Relaxed surfaces of AlGeSe (R-3m)

Miller indices refer to the conventional cell with roughly a = 3.9 Å, c = 33.2 Å. A slab's termination, or an adsorbate's site, needn't be the most stable one. Unless it was free, the lattice is the bulk crystal's, which may come from another functional.

A (0001) slab (2 Al, 2 Ge and 2 Se atoms), relaxed in r2SCAN+D4:
6
Lattice="3.8589 0 0 -1.9294 3.3419 0 0 0 21.8351" pbc="T T F"
Se 0 0 6.96
Al 1.929 1.114 8.028
Ge 1.929 1.114 10.468
Ge 0 2.228 11.367
Al 0 2.228 13.807
Se 0 0 14.875
